Relaxed crystal structures

Ga4AlSb5 (R3m), relaxed in r2SCAN+rVV10:
{"group": "R3m", "cell": {"a": 4.325, "c": 52.962}, "sites": [["Al", "3a", 0, 0, 0], ["Ga", "3a", 0, 0, 0.2], ["Ga", "3a", 0, 0, 0.4004], ["Ga", "3a", 0, 0, 0.5998], ["Ga", "3a", 0, 0, 0.8001], ["Sb", "3a", 0, 0, 0.0504], ["Sb", "3a", 0, 0, 0.2499], ["Sb", "3a", 0, 0, 0.4503], ["Sb", "3a", 0, 0, 0.6498], ["Sb", "3a", 0, 0, 0.8501]]}
